Relaxed crystal structures

GdFe5 (P6/mmm), relaxed in r2SCAN:
{"group": "P6/mmm", "cell": {"a": 5.166, "c": 3.928}, "sites": [["Gd", "1a", 0, 0, 0], ["Fe", "2c", "1/3", "2/3", 0], ["Fe", "3g", 0.5, 0, 0.5]]}

GdFe3B2 (P6/mmm), relaxed in r2SCAN:
{"group": "P6/mmm", "cell": {"a": 5, "c": 3.217}, "sites": [["Gd", "1a", 0, 0, 0], ["B", "2c", "1/3", "2/3", 0], ["Fe", "3g", 0.5, 0, 0.5]]}

GdTi4Fe5 (P4/m), relaxed in r2SCAN:
{"group": "P4/m", "cell": {"a": 6.989, "c": 3.08}, "sites": [["Gd", "1a", 0, 0, 0], ["Ti", "4j", 0.4063, 0.2053, 0], ["Fe", "4k", 0.1116, 0.3322, 0.5], ["Fe", "1d", 0.5, 0.5, 0.5]]}

GdSc4Fe5 (P4/m), relaxed in r2SCAN:
{"group": "P4/m", "cell": {"a": 7.266, "c": 3.392}, "sites": [["Gd", "1a", 0, 0, 0], ["Sc", "4j", 0.3879, 0.2159, 0], ["Fe", "4k", 0.084, 0.3505, 0.5], ["Fe", "1d", 0.5, 0.5, 0.5]]}

ScFe (Pm-3m), relaxed in r2SCAN:
{"group": "Pm-3m", "cell": {"a": 3.241}, "sites": [["Sc", "1a", 0, 0, 0], ["Fe", "1b", 0.5, 0.5, 0.5]]}

GdTi4Fe5 (P4/mmm), relaxed in r2SCAN:
{"group": "P4/mmm", "cell": {"a": 3.079, "c": 15.816}, "sites": [["Gd", "1a", 0, 0, 0], ["Ti", "2g", 0, 0, 0.2185], ["Ti", "2g", 0, 0, 0.4067], ["Fe", "2h", 0.5, 0.5, 0.1331], ["Fe", "2h", 0.5, 0.5, 0.314], ["Fe", "1d", 0.5, 0.5, 0.5]]}

GdHf4Fe5 (P4/mmm), relaxed in r2SCAN:
{"group": "P4/mmm", "cell": {"a": 3.139, "c": 16.712}, "sites": [["Gd", "1a", 0, 0, 0], ["Hf", "2g", 0, 0, 0.2185], ["Hf", "2g", 0, 0, 0.4064], ["Fe", "2h", 0.5, 0.5, 0.1227], ["Fe", "2h", 0.5, 0.5, 0.3141], ["Fe", "1d", 0.5, 0.5, 0.5]]}

GdFe3Be2 (P6/mmm), relaxed in r2SCAN:
{"group": "P6/mmm", "cell": {"a": 5.083, "c": 3.574}, "sites": [["Gd", "1a", 0, 0, 0], ["Be", "2c", "1/3", "2/3", 0], ["Fe", "3g", 0.5, 0, 0.5]]}

GdFe5Al4 (Pmmm), relaxed in r2SCAN:
{"group": "Pmmm", "cell": {"a": 2.746, "b": 3.591, "c": 14.659}, "sites": [["Gd", "1a", 0, 0, 0], ["Fe", "1h", 0.5, 0.5, 0.5], ["Fe", "2t", 0.5, 0.5, 0.1449], ["Fe", "2t", 0.5, 0.5, 0.32], ["Al", "2q", 0, 0, 0.2235], ["Al", "2q", 0, 0, 0.409]]}
